Relaxed point defects in LaMnAsO (P4/nmm)

Each is one defect in a periodic cell, named by the atoms that it adds and removes. Nearby atoms may have rearranged, and its site needn't be the most stable one. Unless it was free, the lattice is the bulk crystal's, which may come from another functional.

One interstitial Ar atom (ArAs16La16Mn16O16), relaxed in r2SCAN with the lattice free:
65
Lattice="-8.3025 -8.3025 0 -8.3025 8.3025 0 8.3025 0 -9.231" pbc="T T T"
As -1.149 -5.089 -7.825
As -5.104 -1.134 -7.825
As -1.039 -1.023 -7.758
As 3.087 -1.023 -7.758
As -1.039 3.103 -7.758
As 3.087 3.103 -7.758
As -5.104 3.214 -7.825
As -1.149 7.169 -7.825
Ar -7.278 1.04 -7.571
La -3.127 -3.111 -5.883
La 1.024 1.04 -5.883
La -3.127 5.191 -5.883
La -3.1 -7.262 -5.801
La -7.278 -3.084 -5.801
La 1.024 -3.138 -5.801
La -3.154 1.04 -5.801
La -7.278 1.04 -4.96
O 1.024 -1.04 -4.671
O -1.056 1.04 -4.671
O 3.104 1.04 -4.671
O 1.024 3.12 -4.671
O -3.142 -5.169 -4.641
O -5.185 -3.126 -4.641
O -1.069 -3.096 -4.641
O -3.112 -1.053 -4.641
O -3.112 3.133 -4.641
O -5.185 5.206 -4.641
O -1.069 5.177 -4.641
O -3.142 7.25 -4.641
O -7.278 -1.167 -4.382
O -9.485 1.04 -4.382
O -5.071 1.04 -4.382
O -7.278 3.247 -4.382
La -5.216 -5.2 -3.458
La -1.038 -1.022 -3.458
La -1.038 3.102 -3.458
La -5.216 7.28 -3.458
La -9.476 -1.158 -3.302
La -5.08 -1.158 -3.302
La -9.476 3.238 -3.302
La -5.08 3.238 -3.302
As -7.278 -7.262 -1.578
As -11.429 -3.111 -1.576
As -7.278 -3.07 -1.571
As -3.127 -3.111 -1.576
As -11.388 1.04 -1.571
As -7.278 1.04 -1.554
As -3.168 1.04 -1.571
As -7.278 5.15 -1.571
Mn -7.278 -5.092 -0.107
Mn -9.361 -3.068 -0.063
Mn -5.195 -3.068 -0.063
Mn -11.386 -1.043 -0.063
Mn -3.17 -1.043 -0.063
Mn -13.41 1.04 -0.107
Mn -1.146 1.04 -0.107
Mn -11.386 3.123 -0.063
Mn -3.17 3.123 -0.063
Mn -9.361 5.148 -0.063
Mn -5.195 5.148 -0.063
Mn -7.278 7.172 -0.107
Mn -7.278 -1.023 -0.034
Mn -9.341 1.04 -0.034
Mn -5.215 1.04 -0.034
Mn -7.278 3.103 -0.034
